Relaxed surfaces of Hg2OSiF6 (Fd-3m)

Miller indices refer to the conventional cell with roughly a = 9.9 Å. A slab's termination, or an adsorbate's site, needn't be the most stable one. Unless it was free, the lattice is the bulk crystal's, which may come from another functional.

A (110) slab (36 F, 12 Hg, 6 O and 6 Si atoms), relaxed in r2SCAN with the first 26 atoms held:
60
Lattice="6.9845 0 0 0 9.8776 0 0 0 24.6168" pbc="T T F"
F 4.036 1.235 10.562
F 6.44 1.235 10.562
F 0.544 8.643 10.562
F 2.948 8.643 10.562
Hg 1.746 2.469 11.106
Hg 5.238 7.408 11.106
F 4.036 3.704 11.651
F 6.44 3.704 11.651
F 0.544 6.173 11.651
F 2.948 6.173 11.651
Hg 0 0 12.853
Hg 3.492 0 12.853
O 1.746 1.235 12.853
F 5.238 2.004 12.853
Si 5.238 3.704 12.853
F 1.746 4.474 12.853
F 5.238 5.404 12.853
Si 1.746 6.173 12.853
F 1.746 7.873 12.853
O 5.238 8.643 12.853
F 4.036 3.704 14.055
F 6.44 3.704 14.055
F 0.544 6.173 14.055
F 2.948 6.173 14.055
Hg 1.746 2.469 14.599
Hg 5.238 7.408 14.599
F 1.746 2.878 6.045
F 5.239 7 6.045
Hg 1.746 1.671 7.578
Hg 5.238 8.207 7.578
F 4.075 1.252 8.162
F 6.402 1.252 8.162
F 0.583 8.626 8.162
F 2.909 8.626 8.162
F 5.238 2.982 9.325
F 1.746 6.896 9.325
F 1.746 0.468 9.35
Si 5.239 1.313 9.363
O 1.746 3.769 9.443
O 5.239 6.109 9.443
Si 1.746 8.564 9.363
F 5.238 9.409 9.35
Hg 0 4.939 9.491
Hg 3.492 4.939 9.492
F 5.66 0.078 15.154
F 1.325 9.8 15.154
F 3.795 1.327 15.374
F 3.189 8.55 15.374
F 6.612 1.944 16.114
F 0.373 7.933 16.114
O 1.74 3.855 16.206
Hg 0 4.939 16.224
Hg 3.492 4.939 16.247
O 5.245 6.022 16.206
Si 5.157 1.252 16.294
Si 1.828 8.625 16.294
F 4.639 2.593 17.108
F 2.345 7.284 17.108
F 5.059 0.22 17.48
F 1.926 9.657 17.48

A (110) slab (72 F, 24 Hg, 12 O and 12 Si atoms), relaxed in r2SCAN with the first 44 atoms held:
120
Lattice="9.8776 0 0 0 13.969 0 0 0 24.6168" pbc="T T F"
Hg 7.408 1.746 10.562
Hg 2.469 5.238 10.562
Hg 7.408 8.731 10.562
Hg 2.469 12.223 10.562
F 3.704 0.544 11.106
F 3.704 2.948 11.106
F 6.173 4.036 11.106
F 6.173 6.44 11.106
F 3.704 7.529 11.106
F 3.704 9.933 11.106
F 6.173 11.021 11.106
F 6.173 13.425 11.106
Hg 0 0 12.308
F 2.004 1.746 12.308
Si 3.704 1.746 12.308
F 5.404 1.746 12.308
O 8.643 1.746 12.308
Hg 0 3.492 12.308
O 1.235 5.238 12.308
F 4.474 5.238 12.308
Si 6.173 5.238 12.308
F 7.873 5.238 12.308
Hg 0 6.985 12.308
F 2.004 8.731 12.308
Si 3.704 8.731 12.308
F 5.404 8.731 12.308
O 8.643 8.731 12.308
Hg 0 10.477 12.308
O 1.235 12.223 12.308
F 4.474 12.223 12.308
Si 6.173 12.223 12.308
F 7.873 12.223 12.308
F 3.704 0.544 13.51
F 3.704 2.948 13.51
F 6.173 4.036 13.51
F 6.173 6.44 13.51
F 3.704 7.529 13.51
F 3.704 9.933 13.51
F 6.173 11.021 13.51
F 6.173 13.425 13.51
Hg 7.408 1.746 14.055
Hg 2.469 5.238 14.055
Hg 7.408 8.731 14.055
Hg 2.469 12.223 14.055
F 6.485 9.592 6.323
F 2.95 11.159 6.403
F 8.85 12.329 6.804
Hg 7.611 8.126 6.93
Hg 1.892 12.65 7.068
F 8.784 6.55 7.319
F 0.79 0.297 7.562
F 1.146 2.694 7.585
F 8.619 4.151 7.572
F 0.222 8.793 7.731
F 6.751 12.37 7.866
F 2.478 8.049 8.048
Si 8.355 12.115 8.309
F 7.01 5.492 8.618
F 2.709 1.317 8.666
Si 8.694 5.264 8.73
F 7.974 10.597 8.738
Si 1.066 1.667 8.819
F 0.465 5.353 8.758
Hg 4.945 10.498 8.81
F 0.073 11.852 8.805
F 9.288 1.694 8.927
O 6.07 1.782 8.937
O 3.794 5.201 8.936
Si 1.278 8.737 8.928
O 3.825 12.266 8.946
Hg 4.962 0.046 8.967
Hg 4.942 3.494 8.953
Hg 4.881 6.948 8.968
O 6.004 8.692 8.969
F 2.119 10.109 9.057
F 8.224 13.254 9.435
F 8.685 6.661 9.785
F 1.023 0.368 10.009
F 1.246 2.814 10.025
F 8.622 4.217 10.026
F 1.347 7.507 9.988
F 0.118 9.403 10.014
F 1.246 0.678 14.592
F 1.023 3.124 14.608
F 0.118 8.058 14.603
F 1.347 9.954 14.629
F 8.622 13.244 14.591
F 8.685 10.801 14.831
F 8.224 4.207 15.181
Hg 4.962 3.446 15.65
F 2.119 7.353 15.559
O 6.004 8.769 15.648
Hg 4.881 10.513 15.649
O 6.07 1.71 15.68
F 9.288 1.798 15.69
O 3.825 5.195 15.671
Si 1.278 8.724 15.689
O 3.794 12.26 15.681
Hg 4.942 13.967 15.664
Si 1.066 1.825 15.798
F 0.073 5.609 15.812
Hg 4.945 6.964 15.807
F 7.974 6.864 15.879
F 0.465 12.108 15.859
Si 8.694 12.198 15.887
F 2.709 2.175 15.951
F 7.01 11.969 15.998
Si 8.355 5.346 16.308
F 2.478 9.412 16.569
F 6.751 5.091 16.75
F 0.222 8.668 16.885
F 1.146 0.798 17.032
F 8.619 13.311 17.044
F 0.79 3.195 17.055
F 8.784 10.911 17.298
Hg 1.892 4.811 17.549
Hg 7.611 9.335 17.687
F 8.85 5.132 17.813
F 2.95 6.303 18.213
F 6.485 7.869 18.294

A (110) slab (36 F, 12 Hg, 6 O and 6 Si atoms), relaxed in r2SCAN with the first 26 atoms held:
60
Lattice="6.9845 0 0 0 9.8776 0 0 0 24.0726" pbc="T T F"
F 4.036 1.235 10.018
F 6.44 1.235 10.018
F 0.544 8.643 10.018
F 2.948 8.643 10.018
Hg 1.746 2.469 10.562
Hg 5.238 7.408 10.562
F 4.036 3.704 11.106
F 6.44 3.704 11.106
F 0.544 6.173 11.106
F 2.948 6.173 11.106
Hg 0 0 12.308
Hg 3.492 0 12.308
O 1.746 1.235 12.308
F 5.238 2.004 12.308
Si 5.238 3.704 12.308
F 1.746 4.474 12.308
F 5.238 5.404 12.308
Si 1.746 6.173 12.308
F 1.746 7.873 12.308
O 5.238 8.643 12.308
F 4.036 3.704 13.51
F 6.44 3.704 13.51
F 0.544 6.173 13.51
F 2.948 6.173 13.51
Hg 1.746 2.469 14.055
Hg 5.238 7.408 14.055
Hg 1.746 2.057 7.243
Hg 5.238 7.82 7.243
F 4.055 1.354 7.58
F 6.422 1.354 7.58
F 0.563 8.523 7.58
F 2.929 8.523 7.58
F 1.746 0.371 8.782
Si 5.238 1.325 8.836
F 5.238 3.012 8.792
O 1.746 3.741 8.844
O 5.238 6.137 8.844
F 1.746 6.866 8.792
Si 1.746 8.553 8.836
F 5.238 9.506 8.782
Hg 0 4.939 9.047
Hg 3.492 4.939 9.047
F 4.037 1.303 14.485
F 6.44 1.303 14.485
F 0.544 8.574 14.485
F 2.948 8.574 14.485
F 1.746 0.436 15.573
O 1.746 3.864 15.646
O 5.238 6.013 15.646
F 5.238 9.441 15.573
Si 5.238 1.229 15.74
Hg 0 4.939 15.691
Hg 3.492 4.939 15.691
Si 1.746 8.649 15.74
F 5.238 2.981 15.802
F 1.746 6.896 15.802
F 4.051 1.248 16.876
F 6.426 1.248 16.876
F 0.558 8.63 16.876
F 2.934 8.63 16.876

A (331) slab (60 F, 20 Hg, 10 O and 10 Si atoms), relaxed in r2SCAN with the first 43 atoms held:
100
Lattice="6.9845 0 0 3.4923 15.2224 0 0 0 27.2437" pbc="T T F"
Hg 1.746 2.003 11.356
Hg 3.492 9.614 11.356
Hg 6.985 9.614 11.356
F 4.036 3.33 11.602
F 6.44 3.33 11.602
O 5.238 8.412 11.639
F 4.036 13.495 11.676
F 6.44 13.495 11.676
F 8.731 7.663 11.816
Si 1.746 6.009 12.206
F 5.238 5.26 12.382
Hg 8.731 12.418 12.489
F 1.746 4.354 12.596
Si 5.238 3.605 12.772
F 5.238 1.951 13.162
O 1.746 1.202 13.339
F 4.036 11.341 13.302
F 6.44 11.341 13.302
F 2.948 6.285 13.375
F 7.529 6.285 13.375
Hg 0 0 13.622
Hg 3.492 0 13.622
Hg 5.238 7.611 13.622
F 4.036 3.881 13.942
F 6.44 3.881 13.942
F 2.948 8.938 13.868
F 7.529 8.938 13.868
O 8.731 14.021 13.905
F 5.238 13.272 14.082
Si 5.238 11.617 14.472
F 8.731 10.868 14.648
Hg 1.746 2.804 14.755
F 5.238 9.963 14.862
Si 8.731 9.214 15.038
F 1.746 7.559 15.428
F 4.036 1.727 15.568
F 6.44 1.727 15.568
O 5.238 6.81 15.605
F 4.036 11.893 15.642
F 6.44 11.893 15.642
Hg 3.492 5.608 15.888
Hg 6.985 5.608 15.888
Hg 8.731 13.219 15.888
F 8.726 8.174 6.934
F 4.068 0.148 7.547
F 6.521 0.177 7.589
F 5.264 2.237 7.814
F 8.652 10.695 7.985
F 7.605 6.245 8.111
F 2.895 6.269 8.146
Hg 1.818 0.726 8.23
Si 1.744 7.449 8.328
Si 5.272 0.775 8.605
Hg 8.728 12.471 8.773
O 5.244 5.079 9.033
Hg 3.512 3.989 9.213
Hg 6.978 3.985 9.21
F 7.558 8.231 9.222
F 2.889 8.277 9.215
O 1.756 2.815 9.346
F 4.07 13.125 9.312
F 6.401 13.167 9.305
F 8.76 14.464 9.451
F 4.032 1.262 9.635
F 6.441 1.289 9.684
Hg 5.241 6.718 10.304
F 5.22 14.989 10.288
Si 5.237 13.228 10.52
F 5.253 11.571 10.72
F 2.921 5.771 10.984
F 7.558 5.77 10.983
O 8.731 10.816 11.128
O 1.755 4.466 16.002
F 4.059 14.516 16.065
F 6.426 14.527 16.059
F 2.932 9.448 16.213
F 7.543 9.438 16.214
F 5.242 3.728 16.321
Si 5.239 2.031 16.783
F 1.741 1.236 16.877
Hg 5.228 8.525 17.006
F 5.24 0.41 17.122
Si 5.244 14.723 17.292
F 5.262 13.099 17.681
O 8.727 12.262 17.771
F 4.039 2.415 17.878
F 6.437 2.411 17.881
F 8.23 6.146 18.073
F 3.246 7.234 18.067
Hg 3.502 11.246 18.064
Hg 7 11.204 18.067
O 5.244 10.166 18.314
F 4.067 15.044 18.408
F 6.417 15.065 18.406
F 7.223 8.105 18.653
Hg 1.744 2.121 18.847
Si 1.775 7.522 18.84
F 2.269 9.092 19.015
F 1.934 6.998 20.309
F 1.752 3.116 20.534

A (211) slab (72 F, 24 Hg, 12 O and 12 Si atoms), relaxed in r2SCAN with the first 42 atoms held:
120
Lattice="6.9845 0 0 0 17.1085 0 0 0 26.2375" pbc="T T F"
Hg 0 5.703 11.103
Hg 3.492 5.703 11.103
F 4.036 8.286 11.417
F 6.44 8.286 11.417
F 4.036 12.563 11.417
F 6.44 12.563 11.417
F 1.746 1.157 11.482
F 1.746 13.989 11.482
O 5.238 0.713 12.111
Hg 5.238 2.851 12.111
O 5.238 4.99 12.111
Si 5.238 9.267 12.111
Hg 1.746 11.406 12.111
Si 5.238 13.544 12.111
F 1.746 4.546 12.739
F 1.746 8.823 12.739
F 4.036 10.249 12.805
F 6.44 10.249 12.805
F 4.036 14.526 12.805
F 6.44 14.526 12.805
Hg 0 0 13.119
Hg 3.492 0 13.119
F 0.544 2.583 13.433
F 2.948 2.583 13.433
F 0.544 6.86 13.433
F 2.948 6.86 13.433
F 5.238 8.286 13.499
F 5.238 12.563 13.499
Si 1.746 3.564 14.127
Hg 5.238 5.703 14.127
Si 1.746 7.841 14.127
O 1.746 12.119 14.127
Hg 1.746 14.257 14.127
O 1.746 16.396 14.127
F 5.238 3.12 14.755
F 0.544 4.546 14.821
F 2.948 4.546 14.821
F 0.544 8.823 14.821
F 2.948 8.823 14.821
F 5.238 15.951 14.755
Hg 0 11.406 15.135
Hg 3.492 11.406 15.135
F 1.159 6.137 6.421
F 3.999 2.86 6.658
F 5.299 7.081 6.753
F 6.032 1.727 7.092
F 6.328 4.112 7.284
Hg 2.557 5.263 7.427
Si 5.229 3.05 7.649
F 1.682 11.352 7.579
Hg 0.217 16.631 7.905
F 4.881 9.397 7.983
Si 5.228 7.812 8.15
O 5.165 16.219 8.075
O 5.179 12.152 8.192
Hg 5.172 14.159 8.194
F 6.817 8.234 8.346
F 4.229 4.458 8.355
F 3.571 7.564 8.382
F 2.078 15.869 8.536
F 1.743 3.197 8.77
Hg 3.422 11.334 9.008
Hg 6.941 11.32 8.984
F 5.219 2.535 9.171
F 0.678 13.987 9.225
F 0.516 1.246 9.436
F 2.918 1.202 9.387
F 5.432 6.693 9.355
F 2.998 13.909 9.423
Hg 4.952 17.039 10.039
Si 1.763 2.198 10.11
Si 1.818 14.874 10.076
O 1.752 6.361 10.172
Hg 1.734 8.462 10.211
O 1.706 10.564 10.179
F 0.608 15.936 10.533
F 5.237 10.184 10.68
F 0.533 3.145 10.813
F 3.003 3.121 10.807
F 5.261 14.562 10.753
F 2.947 15.914 10.782
F 4.025 13.963 15.425
F 6.495 13.987 15.431
F 6.439 1.194 15.455
F 1.769 2.546 15.485
F 1.745 6.924 15.558
F 4.1 1.172 15.705
Hg 5.226 8.646 16.027
O 5.198 6.545 16.059
O 5.244 10.747 16.065
Si 5.256 14.91 16.128
Hg 1.46 0.069 16.198
Si 5.31 2.234 16.162
F 6.49 3.2 16.815
F 4.008 15.863 16.801
F 1.94 10.416 16.882
F 6.411 15.906 16.85
F 4.17 3.122 17.012
F 1.727 14.574 17.067
Hg 6.914 5.775 17.23
Hg 3.449 5.789 17.254
F 5.235 13.911 17.467
F 5.57 1.239 17.701
F 3.325 8.875 17.892
F 0.079 9.545 17.856
F 0.737 12.65 17.883
Hg 1.68 2.95 18.044
O 1.687 4.957 18.046
Si 1.736 9.297 18.088
O 1.672 0.889 18.162
Hg 3.71 0.478 18.333
F 1.389 7.711 18.254
Si 1.737 14.058 18.588
F 5.174 5.756 18.659
Hg 6.049 11.845 18.811
F 2.835 12.996 18.953
F 2.54 15.382 19.145
F 1.807 10.027 19.484
F 0.507 14.249 19.579
F 4.652 10.972 19.816

A (100) slab (36 F, 12 Hg, 6 O and 6 Si atoms), relaxed in r2SCAN with the first 24 atoms held:
60
Lattice="6.9845 0 0 0 6.9845 0 0 0 29.8867" pbc="T T F"
F 1.746 0 12.009
Hg 0 3.492 12.474
Hg 3.492 3.492 12.474
F 5.238 0 12.939
Si 1.746 0 13.709
F 0.544 1.202 13.709
F 2.948 1.202 13.709
O 5.238 3.492 13.709
F 0.544 5.783 13.709
F 2.948 5.783 13.709
F 1.746 3.492 14.478
Hg 5.238 1.746 14.943
Hg 5.238 5.238 14.943
F 1.746 0 15.409
O 5.238 0 16.178
F 0.544 2.29 16.178
F 2.948 2.29 16.178
Si 1.746 3.492 16.178
F 0.544 4.694 16.178
F 2.948 4.694 16.178
F 5.238 3.492 16.948
Hg 0 0 17.413
Hg 3.492 0 17.413
F 1.746 3.492 17.878
F 5.073 3.492 6.889
Hg 6.574 0 8.304
F 6.367 2.299 8.504
Si 5.065 3.492 8.515
F 6.367 4.686 8.504
F 3.892 2.29 8.599
F 3.892 4.695 8.599
O 1.682 0 8.8
F 4.817 0 9.588
Hg 1.88 1.702 9.974
Hg 1.88 5.283 9.974
F 5.186 3.492 10.221
F 6.33 1.18 11.116
F 6.33 5.805 11.116
O 1.755 3.492 11.193
Si 5.133 0 11.274
F 3.97 1.238 11.36
F 3.97 5.747 11.36
F 3.97 2.255 18.527
F 3.97 4.73 18.527
Si 5.133 3.492 18.613
O 1.755 0 18.694
F 6.33 2.312 18.771
F 6.33 4.672 18.771
F 5.186 0 19.665
Hg 1.88 1.791 19.913
Hg 1.88 5.194 19.913
F 4.817 3.492 20.299
O 1.682 3.492 21.087
F 3.892 1.202 21.287
F 3.892 5.782 21.287
Si 5.065 0 21.371
F 6.367 1.193 21.383
F 6.367 5.791 21.383
Hg 6.574 3.492 21.583
F 5.073 0 22.997
